Relaxed point defects in Ca3Sn2Se5 (I4/mmm)

Each is one defect in a periodic cell, named by the atoms that it adds and removes. Nearby atoms may have rearranged, and its site needn't be the most stable one. Unless it was free, the lattice is the bulk crystal's, which may come from another functional.

One Se vacancy (Ca27Se44Sn18, charge +2), relaxed in r2SCAN+rVV10:
89
Lattice="12.608 0 0 0 12.608 0 6.304 6.304 14.9202" pbc="T T T"
Se 2.086 2.086 0.021
Se 6.304 2.104 0.015
Se 10.52 2.087 0.022
Se 2.103 6.303 0.014
Se 10.502 6.304 0.015
Se 2.087 10.52 0.023
Se 6.304 10.505 0.014
Se 10.523 10.521 0.022
Se 6.303 6.305 0.058
Sn 6.303 2.023 2.979
Sn 2.123 2.118 2.969
Sn 10.471 2.132 2.977
Se 4.08 4.107 2.986
Se 8.469 4.135 2.984
Se 12.621 4.236 2.982
Sn 2.034 6.293 2.977
Sn 6.3 6.308 2.977
Sn 10.579 6.306 2.979
Se 12.57 8.394 2.984
Se 4.121 8.49 2.982
Se 8.502 8.524 2.986
Sn 2.118 10.495 2.976
Sn 10.502 10.473 2.969
Sn 6.31 10.579 2.978
Se 4.214 12.639 2.984
Se 8.373 12.602 2.983
Se 6.308 6.298 5.95
Ca 4.198 4.187 5.978
Ca 8.417 4.19 5.979
Ca 12.611 4.206 5.974
Se 10.508 6.297 5.991
Se 14.72 6.295 5.989
Ca 4.198 8.41 5.977
Ca 8.42 8.409 5.978
Ca 12.61 8.392 5.976
Se 6.311 10.495 5.989
Se 10.525 10.511 5.993
Se 14.704 10.51 5.994
Ca 4.214 12.603 5.976
Ca 8.402 12.601 5.974
Se 6.31 14.706 5.991
Se 10.525 14.688 5.99
Se 14.703 14.69 5.992
Ca 12.614 12.599 6.1
Se 4.2 4.206 8.929
Se 8.402 4.204 8.93
Se 12.605 4.2 8.933
Ca 6.302 6.307 8.938
Se 4.201 8.406 8.928
Se 8.401 8.408 8.928
Se 12.605 8.411 8.934
Se 4.194 12.611 8.935
Se 8.407 12.609 8.932
Ca 10.512 6.304 8.97
Ca 14.701 6.305 8.971
Ca 6.3 10.514 8.97
Ca 10.498 10.5 8.988
Ca 14.716 10.5 8.988
Se 12.607 12.61 8.976
Ca 6.302 14.702 8.97
Ca 10.498 14.718 8.987
Ca 14.716 14.719 8.989
Se 6.307 6.3 11.874
Se 10.507 6.299 11.929
Se 14.716 6.3 11.93
Sn 8.417 8.418 11.892
Sn 12.609 8.395 11.924
Sn 16.795 8.419 11.899
Se 6.306 10.5 11.928
Se 10.514 10.506 11.94
Se 14.709 10.505 11.94
Sn 8.397 12.607 11.922
Sn 16.819 12.608 11.924
Se 6.307 14.709 11.93
Se 10.511 14.703 11.938
Se 14.71 14.702 11.941
Sn 8.421 16.794 11.894
Sn 12.609 16.819 11.924
Sn 16.799 16.797 11.89
Sn 12.608 12.607 11.952
Ca 6.305 6.304 14.739
Ca 10.512 6.305 14.897
Ca 14.703 6.303 14.897
Ca 6.303 10.513 14.896
Ca 10.495 10.496 14.894
Ca 14.718 10.497 14.893
Ca 6.301 14.702 14.896
Ca 10.494 14.722 14.893
Ca 14.72 14.723 14.893

One Se vacancy (Ca27Se44Sn18, charge +1, atomic moments summing to 0.4 μB), relaxed in r2SCAN+rVV10:
89
Lattice="12.608 0 0 0 12.608 0 6.304 6.304 14.9202" pbc="T T T"
Se 2.087 2.09 0.014
Se 6.302 2.102 0.007
Se 10.516 2.091 0.004
Se 2.1 6.305 0.006
Se 6.302 6.306 0.026
Se 10.504 6.306 0.008
Se 2.085 10.522 0.002
Se 6.302 10.507 0.007
Se 10.518 10.52 0.014
Sn 10.59 2.018 2.975
Sn 2.089 2.08 2.979
Sn 6.316 2.053 2.98
Se 4.088 4.117 2.983
Se 8.476 4.13 2.982
Se 12.639 4.224 2.981
Sn 2.066 6.302 2.978
Sn 6.301 6.307 2.984
Sn 10.552 6.292 2.981
Se 12.553 8.405 2.984
Se 4.14 8.467 2.98
Se 8.49 8.517 2.982
Sn 6.301 10.545 2.979
Sn 10.532 10.514 2.978
Sn 2.012 10.596 2.986
Se 8.384 12.579 2.981
Se 4.201 12.662 2.984
Ca 4.201 4.193 5.961
Ca 8.415 4.192 5.955
Ca 12.61 4.203 5.964
Se 6.308 6.299 5.971
Se 10.509 6.299 5.993
Se 14.717 6.296 5.991
Ca 4.198 8.409 5.953
Ca 8.414 8.407 5.961
Ca 12.611 8.396 5.965
Se 6.31 10.498 5.991
Se 10.521 10.509 5.994
Se 14.703 10.511 6.003
Ca 4.21 12.603 5.965
Ca 8.404 12.604 5.964
Ca 12.61 12.606 6.024
Se 6.308 14.705 5.993
Se 10.52 14.695 6.001
Se 14.706 14.695 5.995
Se 4.199 4.206 8.926
Se 8.401 4.206 8.923
Se 12.605 4.204 8.931
Ca 6.302 6.306 8.949
Se 4.2 8.407 8.922
Se 8.401 8.408 8.926
Se 12.603 8.41 8.931
Se 4.196 12.613 8.932
Se 8.404 12.61 8.93
Se 12.606 12.61 8.939
Ca 10.508 6.303 8.967
Ca 14.703 6.307 8.966
Ca 6.3 10.512 8.966
Ca 10.501 10.504 8.98
Ca 14.712 10.503 8.981
Ca 6.303 14.707 8.967
Ca 10.5 14.716 8.98
Ca 14.711 14.716 8.981
Se 6.31 6.297 11.913
Se 10.511 6.298 11.931
Se 14.716 6.298 11.931
Sn 8.415 8.415 11.907
Sn 12.61 8.4 11.93
Sn 16.798 8.417 11.91
Se 6.309 10.499 11.93
Se 10.514 10.503 11.939
Se 14.713 10.502 11.942
Sn 8.401 12.608 11.929
Sn 16.814 12.607 11.931
Se 6.309 14.705 11.931
Se 10.515 14.7 11.942
Se 14.712 14.701 11.939
Sn 8.416 16.799 11.911
Sn 12.608 16.815 11.93
Sn 16.801 16.8 11.907
Sn 12.606 12.608 11.953
Ca 6.304 6.304 14.824
Ca 10.507 6.305 14.908
Ca 14.705 6.305 14.907
Ca 6.302 10.511 14.907
Ca 10.497 10.5 14.907
Ca 14.716 10.499 14.916
Ca 6.302 14.709 14.908
Ca 10.496 14.72 14.916
Ca 14.716 14.719 14.907

One Ca vacancy (Ca26Se45Sn18, charge -2), relaxed in r2SCAN+rVV10:
89
Lattice="12.608 0 0 0 12.608 0 6.304 6.304 14.9202" pbc="T T T"
Ca 4.14 0.002 0
Ca 8.465 0.001 -0.001
Se 6.302 2.089 -0.001
Se 10.468 2.139 0.003
Ca 12.607 4.144 0.002
Ca 4.195 4.198 -0.001
Ca 8.408 4.199 -0.001
Se 2.087 6.304 0
Se 6.302 6.305 -0.001
Se 10.518 6.306 -0.001
Ca 4.195 8.412 0
Ca 8.409 8.413 0.001
Se 6.302 10.522 0
Se 10.47 10.472 -0.001
Sn 10.56 2.048 2.881
Sn 2.06 2.058 2.896
Sn 10.553 10.544 2.893
Sn 2.038 10.571 2.87
Sn 6.31 2.104 2.961
Se 4.187 4.216 2.983
Se 8.396 4.205 2.982
Se 12.599 4.218 2.978
Sn 2.115 6.302 2.963
Sn 6.3 6.308 2.983
Sn 10.499 6.302 2.962
Se 4.198 8.415 2.983
Se 8.399 8.424 2.984
Se 12.588 8.417 2.974
Sn 6.304 10.495 2.964
Se 4.187 12.618 2.975
Se 8.394 12.621 2.977
Se 12.603 12.618 3.025
Ca 4.199 4.194 5.945
Ca 8.414 4.193 5.945
Ca 12.609 4.188 5.947
Ca 4.197 8.412 5.948
Ca 8.413 8.41 5.946
Ca 12.612 8.417 5.945
Ca 4.191 12.604 5.946
Ca 8.42 12.607 5.948
Se 6.307 6.301 5.981
Se 10.517 6.3 5.995
Se 14.708 6.3 5.996
Se 6.308 10.509 5.996
Se 10.51 10.502 6.014
Se 14.713 10.503 6.011
Ca 12.611 12.605 5.957
Se 6.307 14.698 5.995
Se 10.511 14.705 6.013
Se 14.714 14.707 6.013
Se 4.196 4.207 8.904
Se 8.399 4.209 8.908
Se 12.602 4.216 8.924
Se 4.197 8.411 8.91
Se 8.401 8.412 8.904
Se 12.602 8.406 8.923
Se 4.202 12.615 8.923
Se 8.393 12.614 8.925
Se 12.603 12.613 8.938
Ca 6.299 6.309 8.963
Ca 10.489 6.308 8.972
Ca 14.72 6.308 8.974
Ca 6.298 10.497 8.973
Ca 10.495 10.504 8.974
Ca 14.714 10.504 8.972
Ca 6.3 14.726 8.973
Ca 10.496 14.721 8.975
Ca 14.712 14.721 8.975
Se 6.306 6.297 11.896
Se 10.519 6.297 11.942
Se 14.713 6.293 11.944
Se 6.315 10.491 11.945
Se 10.508 10.494 11.936
Se 14.715 10.503 11.936
Sn 12.608 12.609 11.937
Se 6.311 14.703 11.942
Se 10.508 14.703 11.937
Se 14.721 14.699 11.937
Sn 16.87 8.346 12.045
Sn 8.358 8.371 12.033
Sn 12.608 8.417 11.956
Sn 8.413 12.611 11.957
Sn 16.795 12.613 11.956
Sn 12.599 16.812 11.958
Sn 8.347 16.869 12.035
Sn 16.852 16.855 12.029
Se 8.439 8.443 14.918
Ca 6.302 14.771 14.918
Se 8.44 16.776 14.918

One Sn vacancy (Ca27Se45Sn17, charge -2), relaxed in r2SCAN+rVV10:
89
Lattice="12.608 0 0 0 12.608 0 6.304 6.304 14.9202" pbc="T T T"
Se 2.105 2.104 0.007
Se 6.302 2.097 0.013
Se 10.5 2.105 0.013
Se 2.095 6.301 0.012
Se 10.507 6.303 0.013
Se 2.106 10.5 0.012
Se 6.305 10.508 0.012
Se 10.499 10.499 0.009
Se 6.3 6.305 0.061
Sn 6.302 6.3 2.87
Sn 2.102 2.1 2.967
Sn 6.302 2.108 2.967
Sn 10.506 2.099 2.97
Se 4.191 4.202 2.97
Se 8.403 4.203 2.971
Se 12.602 4.211 2.976
Sn 2.109 6.301 2.967
Sn 10.496 6.303 2.968
Se 4.192 8.414 2.969
Se 8.402 8.412 2.97
Se 12.6 8.405 2.976
Sn 2.102 10.503 2.971
Sn 6.305 10.495 2.968
Sn 10.505 10.503 2.968
Se 4.2 12.612 2.975
Se 8.395 12.61 2.976
Se 12.602 12.611 2.962
Ca 4.217 4.208 5.961
Ca 8.398 4.208 5.962
Ca 12.611 4.192 5.955
Se 10.516 6.296 6.002
Se 14.711 6.298 6.002
Ca 4.217 8.389 5.961
Ca 8.398 8.389 5.96
Ca 12.61 8.407 5.955
Se 6.309 10.503 6.002
Se 10.499 10.49 5.988
Se 14.724 10.489 5.989
Ca 4.2 12.603 5.955
Ca 8.413 12.603 5.955
Ca 12.61 12.603 5.965
Se 6.31 14.698 6.002
Se 10.5 14.713 5.988
Se 14.724 14.714 5.988
Se 6.309 6.297 6.074
Se 4.182 4.19 8.924
Se 8.415 4.19 8.922
Se 12.603 4.21 8.918
Se 4.184 8.422 8.923
Se 8.416 8.423 8.924
Se 12.602 8.405 8.918
Se 4.201 12.612 8.918
Se 8.395 12.611 8.918
Se 12.604 12.609 8.857
Ca 6.301 6.304 9.012
Ca 10.502 6.305 8.988
Ca 14.708 6.306 8.989
Ca 6.3 10.506 8.988
Ca 10.546 10.551 9.002
Ca 14.663 10.55 9.007
Ca 6.3 14.712 8.988
Ca 10.545 14.668 9.006
Ca 14.662 14.667 9.003
Se 6.301 6.305 11.94
Se 10.548 6.314 11.934
Se 14.684 6.272 11.935
Sn 8.448 8.447 11.928
Sn 16.772 8.441 11.927
Sn 12.583 8.492 11.928
Se 6.328 10.533 11.935
Se 10.498 10.481 11.935
Se 14.695 10.519 11.938
Sn 8.478 12.596 11.93
Sn 16.727 12.626 11.93
Se 6.294 14.663 11.934
Se 10.522 14.692 11.937
Se 14.731 14.72 11.935
Sn 12.626 16.729 11.93
Sn 8.445 16.769 11.925
Sn 16.763 16.771 11.929
Ca 6.301 6.301 14.877
Ca 10.503 6.301 14.895
Ca 14.712 6.302 14.895
Ca 6.301 10.502 14.895
Ca 10.527 10.528 14.874
Ca 14.684 10.527 14.87
Ca 6.302 14.711 14.895
Ca 10.526 14.686 14.871
Ca 14.685 14.684 14.872

One interstitial Se atom (Ca27Se46Sn18, charge -2), loosely relaxed in r2SCAN+rVV10:
91
Lattice="12.608 0 0 0 12.608 0 6.304 6.304 14.9202" pbc="T T T"
Ca 4.2 4.196 0.047
Se 6.3 6.309 -0.001
Ca 4.198 12.614 0.042
Se 2.104 2.105 0.156
Se 6.296 2.097 0.154
Se 8.326 4.146 2.928
Se 12.637 4.177 2.936
Sn 10.496 6.187 2.918
Se 12.557 8.366 2.884
Se 8.44 8.461 2.888
Sn 10.507 10.64 2.913
Se 8.361 12.65 2.938
Se 12.671 12.686 2.928
Sn 2.141 2.112 2.97
Sn 6.262 2.093 2.968
Sn 10.51 2.102 2.992
Se 4.234 4.263 2.997
Sn 2.081 6.323 2.978
Sn 6.328 6.318 2.98
Se 4.194 8.413 2.982
Sn 2.077 10.489 2.979
Sn 6.32 10.494 2.979
Se 4.158 12.563 2.993
Se 10.516 10.846 5.544
Se 10.5 5.96 5.557
Ca 8.4 8.399 5.798
Ca 12.61 8.404 5.793
Ca 8.368 4.143 5.912
Ca 4.204 4.205 5.946
Ca 12.638 4.152 5.914
Ca 4.201 12.599 5.945
Ca 8.378 12.651 5.918
Ca 12.645 12.66 5.915
Se 6.31 6.303 6.002
Se 14.706 6.304 5.997
Ca 4.203 8.402 5.963
Se 6.314 10.494 5.998
Se 14.708 10.497 5.998
Se 10.511 14.704 5.999
Se 6.274 14.702 6.05
Se 14.739 14.709 6.059
Se 10.507 8.419 7.457
Se 4.194 4.175 8.863
Se 8.405 4.21 8.914
Se 12.594 4.213 8.917
Se 4.198 8.408 8.917
Se 4.201 12.636 8.86
Se 8.407 12.604 8.918
Se 12.596 12.605 8.917
Ca 6.245 6.268 9.003
Ca 14.748 6.28 8.998
Ca 6.254 10.535 9.001
Ca 14.758 10.54 9.001
Ca 6.306 14.71 8.967
Ca 10.504 14.71 8.953
Ca 14.699 14.708 8.972
Ca 10.501 6.308 9.112
Ca 10.505 10.509 9.134
Se 8.061 8.398 9.367
Se 12.942 8.414 9.367
Sn 16.812 8.407 11.924
Sn 8.424 12.588 11.937
Sn 12.591 12.584 11.936
Sn 16.822 12.646 11.948
Se 6.363 14.74 11.919
Se 10.516 14.7 11.935
Se 14.664 14.665 11.922
Sn 8.419 16.835 11.935
Sn 12.595 16.83 11.937
Sn 16.803 16.767 11.947
Se 6.245 6.223 11.987
Se 10.56 6.339 12.025
Se 14.751 6.262 11.978
Sn 8.286 8.393 11.998
Sn 12.74 8.403 11.994
Se 6.278 10.537 11.98
Se 10.466 10.456 12.038
Se 14.785 10.567 11.987
Se 16.815 12.612 14.76
Se 16.808 16.802 14.753
Se 16.81 8.403 14.918
Ca 6.303 10.507 14.918
Ca 14.71 10.506 14.918
Se 8.409 12.615 14.917
Ca 6.294 14.71 14.871
Ca 10.506 14.711 14.919
Ca 14.718 14.708 14.873
Se 8.408 16.806 14.916
Se 12.603 16.806 14.918
Ca 6.302 18.909 14.917
Ca 14.71 18.909 14.917

One interstitial Ca atom (Ca28Se45Sn18, charge +2), relaxed in r2SCAN+rVV10:
91
Lattice="12.608 0 0 0 12.608 0 6.304 6.304 14.9202" pbc="T T T"
Se 2.121 2.09 0.043
Se 6.28 2.112 0.043
Se 10.505 2.1 0.007
Se 2.103 6.3 0.018
Se 6.296 6.295 0.026
Se 2.11 10.518 0.025
Se 6.301 10.511 0.018
Sn 10.577 5.858 2.644
Sn 10.438 10.95 2.644
Se 8.442 4.219 2.938
Se 12.6 4.173 2.938
Se 8.405 12.638 2.94
Se 12.567 12.6 2.939
Sn 2.177 2.048 2.971
Sn 10.509 2.103 2.956
Sn 6.223 2.162 2.969
Se 4.181 4.084 2.999
Sn 2.142 6.311 2.96
Sn 6.232 6.267 2.969
Se 4.198 8.406 2.988
Se 8.061 8.37 2.95
Se 12.947 8.435 2.95
Sn 2.171 10.537 2.966
Sn 6.257 10.498 2.959
Se 4.219 12.727 2.998
Ca 10.504 8.404 4.105
Ca 4.198 4.158 5.983
Ca 8.422 4.217 5.973
Ca 12.596 4.215 5.974
Se 6.266 6.257 6.033
Se 14.745 6.263 6.028
Ca 4.203 8.401 5.97
Se 6.275 10.534 6.028
Se 14.752 10.543 6.031
Ca 4.213 12.644 5.984
Ca 8.416 12.591 5.978
Ca 12.593 12.588 5.975
Se 6.331 14.711 6.015
Se 10.509 14.705 5.987
Se 14.688 14.699 6.016
Se 10.51 6.378 6.089
Se 10.508 10.426 6.089
Ca 8.16 8.393 6.207
Ca 12.857 8.406 6.207
Se 8.406 4.215 8.94
Se 12.595 4.213 8.936
Se 4.195 8.411 8.937
Se 8.404 12.608 8.938
Se 12.593 12.607 8.94
Se 4.19 4.186 8.961
Ca 6.279 6.288 9.009
Ca 10.503 6.314 9.025
Ca 14.717 6.293 9.004
Se 8.372 8.41 9.038
Se 12.625 8.414 9.038
Ca 6.282 10.527 9.004
Ca 10.5 10.505 9.023
Ca 14.722 10.53 9.008
Se 4.197 12.64 8.964
Ca 6.327 14.716 8.987
Ca 10.501 14.713 8.974
Ca 14.673 14.711 8.987
Sn 16.812 12.608 11.842
Sn 16.801 16.819 11.845
Se 6.306 6.29 11.935
Se 14.716 6.292 11.928
Sn 16.808 8.406 11.912
Se 6.309 10.503 11.929
Se 14.72 10.507 11.936
Sn 8.407 12.615 11.921
Sn 12.598 12.613 11.923
Se 6.31 14.706 11.942
Se 10.513 14.702 11.936
Se 14.717 14.699 11.941
Sn 8.411 16.811 11.923
Sn 12.601 16.807 11.923
Se 10.516 6.302 11.963
Sn 8.403 8.397 11.967
Sn 12.606 8.414 11.965
Se 10.51 10.493 11.963
Ca 6.33 6.325 14.87
Ca 10.512 6.302 14.915
Ca 14.669 6.34 14.857
Ca 6.342 10.47 14.859
Ca 10.498 10.507 14.916
Ca 14.681 10.483 14.87
Se 16.823 12.563 14.888
Ca 6.345 14.714 14.908
Ca 10.505 14.711 14.91
Ca 14.67 14.707 14.908
Se 16.797 16.855 14.891

One interstitial Ca atom (Ca28Se45Sn18, charge +1, atomic moments summing to 0.5 μB), relaxed in r2SCAN+rVV10:
91
Lattice="12.608 0 0 0 12.608 0 6.304 6.304 14.9202" pbc="T T T"
Ca 4.212 0.005 0.007
Se 2.112 2.092 0.038
Se 6.289 2.111 0.039
Ca 4.19 4.199 0.007
Se 2.099 6.302 0.015
Se 6.291 6.291 0.019
Ca 0.028 8.415 0.011
Ca 4.2 8.405 0.003
Ca 8.378 8.396 0.012
Se 2.114 10.522 0.019
Se 6.303 10.51 0.014
Sn 10.552 5.818 2.633
Sn 10.464 11.008 2.615
Sn 10.503 2.093 2.928
Se 12.655 4.13 2.948
Se 8.399 4.215 2.942
Se 12.621 12.605 2.944
Sn 2.157 2.062 2.988
Sn 6.246 2.142 2.991
Se 4.133 4.089 3.003
Sn 6.208 6.238 2.975
Sn 2.134 6.283 2.97
Se 8.041 8.344 2.954
Se 4.2 8.402 2.993
Se 12.965 8.479 2.953
Sn 6.262 10.526 2.973
Sn 2.195 10.569 2.978
Se 4.261 12.736 3.003
Se 8.331 12.685 2.954
Ca 10.504 8.416 4.04
Ca 4.195 4.153 5.976
Ca 8.418 4.217 5.965
Ca 12.603 4.209 5.965
Se 6.262 6.256 6.037
Se 14.747 6.264 6.035
Ca 4.203 8.401 5.963
Se 6.272 10.533 6.036
Se 14.756 10.544 6.037
Ca 4.216 12.649 5.977
Ca 8.409 12.597 5.963
Ca 12.595 12.586 5.965
Se 6.329 14.715 6.029
Se 10.508 14.705 5.984
Se 14.689 14.694 6.027
Se 10.514 6.382 6.073
Se 10.5 10.426 6.078
Ca 8.167 8.392 6.181
Ca 12.847 8.41 6.179
Se 8.409 4.218 8.936
Se 12.594 4.214 8.932
Se 4.195 8.411 8.938
Se 8.406 12.609 8.933
Se 12.592 12.606 8.936
Se 4.191 4.185 8.955
Ca 6.279 6.285 9.005
Ca 10.505 6.315 9.014
Ca 14.718 6.29 9.003
Se 8.372 8.406 9.027
Se 12.627 8.413 9.025
Ca 6.285 10.526 9.002
Ca 10.499 10.503 9.015
Ca 14.721 10.53 9.004
Se 4.198 12.64 8.96
Ca 6.327 14.718 8.986
Ca 10.502 14.714 8.968
Ca 14.674 14.713 8.985
Se 6.307 6.285 11.935
Se 14.717 6.289 11.933
Sn 16.808 8.404 11.923
Se 6.312 10.499 11.932
Se 14.722 10.506 11.934
Sn 8.407 12.615 11.934
Sn 12.595 12.61 11.938
Sn 16.815 12.607 11.863
Se 6.323 14.701 11.945
Se 10.515 14.7 11.938
Se 14.707 14.695 11.943
Sn 8.414 16.811 11.939
Sn 12.603 16.806 11.935
Sn 16.8 16.81 11.865
Se 10.519 6.302 11.96
Sn 8.405 8.396 11.982
Sn 12.604 8.414 11.98
Se 10.51 10.487 11.961
Ca 6.324 6.322 14.881
Ca 14.682 6.33 14.882
Se 16.809 8.407 14.912
Ca 6.332 10.479 14.877
Ca 14.685 10.487 14.879
Se 16.817 12.574 14.865
Se 16.805 16.838 14.85

One interstitial Sn atom (Ca27Se45Sn19, charge +4), relaxed in r2SCAN+rVV10:
91
Lattice="12.608 0 0 0 12.608 0 6.304 6.304 14.9202" pbc="T T T"
Se 2.082 2.088 0.004
Se 10.504 2.097 -0.001
Ca 8.407 4.191 0.021
Se 6.298 6.298 0.011
Ca 4.194 8.401 -0.001
Se 6.301 2.095 0.105
Ca 4.187 4.202 0.14
Ca 4.192 12.59 0.071
Se 12.484 8.465 2.709
Sn 10.462 10.535 2.717
Sn 10.468 6.304 2.8
Se 8.424 8.468 2.821
Sn 2.139 6.254 2.908
Sn 6.242 10.518 2.931
Sn 2.134 10.561 2.889
Se 12.568 12.612 2.94
Sn 2.034 2.084 3.036
Sn 6.341 2.082 3.006
Sn 10.524 2.123 2.968
Se 8.342 4.201 2.999
Se 12.604 4.245 2.989
Sn 6.297 6.306 2.953
Se 4.154 8.409 2.984
Se 4.18 12.639 3.013
Se 8.365 12.639 2.954
Se 4.181 4.238 3.054
Ca 12.944 8.394 5.416
Se 10.467 10.48 5.471
Ca 8.126 8.399 5.653
Ca 8.378 12.639 5.914
Ca 12.595 12.612 5.922
Ca 4.183 4.192 5.978
Ca 8.37 4.184 5.954
Ca 12.624 4.197 5.963
Se 6.277 6.271 6.002
Se 14.725 6.286 6.041
Se 10.527 6.439 6.043
Ca 4.203 8.413 5.972
Se 6.282 10.535 5.99
Se 14.707 10.518 6.03
Ca 4.187 12.607 5.957
Se 6.28 14.716 5.952
Se 10.499 14.731 5.975
Se 14.693 14.699 5.966
Sn 10.751 8.659 7.459
Se 8.375 4.175 8.915
Se 12.638 4.176 8.924
Se 4.225 8.399 8.94
Se 8.533 8.429 8.881
Se 8.388 12.625 8.874
Se 12.621 12.607 8.883
Ca 6.294 14.689 8.934
Ca 10.514 14.706 8.941
Se 4.208 4.178 8.964
Ca 6.286 6.268 8.961
Ca 14.737 6.277 9.005
Ca 6.297 10.529 8.95
Ca 14.712 10.495 8.996
Se 4.191 12.593 8.951
Ca 14.709 14.689 8.96
Ca 10.502 6.029 9.261
Se 12.578 8.369 9.437
Ca 10.496 10.851 9.501
Se 6.301 6.241 11.915
Sn 16.831 8.42 11.948
Se 6.345 10.5 11.927
Sn 16.792 12.545 11.878
Se 6.338 14.688 11.861
Se 10.512 14.662 11.932
Se 14.739 14.688 11.902
Sn 16.789 16.851 11.912
Se 14.742 6.263 11.961
Se 14.714 10.465 11.976
Sn 8.355 12.647 12.005
Sn 12.667 12.64 12.024
Sn 8.406 16.808 11.966
Sn 12.618 16.755 11.986
Se 10.57 6.322 12.093
Sn 8.406 8.363 12.117
Sn 12.639 8.361 12.194
Se 10.566 10.378 12.209
Ca 6.306 14.697 14.778
Ca 14.694 14.702 14.843
Se 16.806 16.808 14.812
Ca 6.292 6.303 14.893
Ca 14.709 6.301 14.916
Ca 18.901 10.496 14.919
Se 8.396 12.6 14.917
Se 16.799 12.592 14.915
Se 8.397 16.806 14.903
Se 12.6 16.803 14.918

One interstitial Sn atom (Ca27Se45Sn19, charge +2), loosely relaxed in r2SCAN+rVV10:
91
Lattice="12.608 0 0 0 12.608 0 6.304 6.304 14.9202" pbc="T T T"
Se 10.504 2.099 0.03
Ca 4.194 4.191 0.001
Se 2.106 6.291 0.027
Se 6.289 6.284 0.039
Se 10.521 6.268 0.024
Se 2.118 10.525 0.038
Se 6.3 10.516 0.029
Se 10.489 10.528 0.034
Se 2.114 2.086 0.056
Se 6.288 2.112 0.058
Sn 10.576 5.83 2.686
Sn 10.432 10.95 2.72
Se 7.972 8.341 2.941
Se 13.051 8.471 2.939
Sn 2.158 2.04 2.993
Sn 10.514 2.088 2.989
Sn 6.229 2.158 2.987
Se 4.151 4.051 3.016
Se 8.445 4.232 2.958
Se 12.629 4.185 2.963
Sn 6.186 6.24 2.985
Sn 2.165 6.292 2.982
Se 4.196 8.405 2.999
Sn 6.231 10.512 2.982
Sn 2.204 10.575 2.992
Se 8.379 12.631 2.97
Se 12.563 12.561 2.966
Se 4.242 12.758 3.018
Sn 10.521 8.365 3.921
Ca 4.193 4.18 6.011
Ca 8.409 4.21 6.007
Ca 12.608 4.204 6.011
Se 6.28 6.281 6.034
Se 14.725 6.291 6.031
Ca 4.201 8.407 5.989
Se 6.288 10.521 6.027
Se 14.738 10.532 6.032
Ca 4.208 12.633 6.013
Ca 8.407 12.604 6.018
Ca 12.601 12.598 6.004
Se 6.312 14.713 6.029
Se 10.507 14.708 5.997
Se 14.703 14.703 6.03
Se 10.517 6.281 6.142
Ca 8.282 8.404 6.148
Se 10.501 10.527 6.141
Ca 12.742 8.423 6.155
Se 4.193 4.198 8.991
Se 8.397 4.213 8.97
Se 12.604 4.208 8.967
Ca 6.292 6.301 9.008
Ca 10.501 6.303 9.047
Ca 14.709 6.306 9.003
Se 4.197 8.413 8.957
Se 8.385 8.409 9.025
Se 12.61 8.416 9.031
Ca 6.297 10.515 9.001
Ca 10.495 10.52 9.045
Ca 14.712 10.519 9.003
Se 4.201 12.63 8.997
Se 8.393 12.62 8.969
Se 12.602 12.618 8.972
Ca 6.322 14.722 9.003
Ca 10.497 14.717 8.988
Ca 14.685 14.715 9.001
Se 6.315 6.286 11.947
Se 14.725 6.286 11.938
Sn 16.806 8.41 11.928
Se 6.316 10.499 11.936
Se 14.727 10.5 11.939
Sn 8.398 12.621 11.932
Sn 12.59 12.617 11.939
Sn 16.811 12.604 11.861
Se 10.519 14.698 11.949
Sn 8.407 16.817 11.933
Sn 12.598 16.81 11.939
Sn 16.794 16.833 11.863
Se 10.523 6.298 11.973
Sn 8.403 8.398 11.962
Sn 12.594 8.421 11.969
Se 10.519 10.487 11.974
Se 6.317 14.698 11.958
Se 14.726 14.694 11.955
Ca 6.324 6.319 14.887
Ca 10.517 6.312 14.919
Ca 14.671 6.338 14.871
Ca 6.343 10.466 14.868
Ca 14.682 10.481 14.876
Ca 6.361 14.714 14.91
Ca 10.507 14.707 14.919
Ca 14.653 14.699 14.907
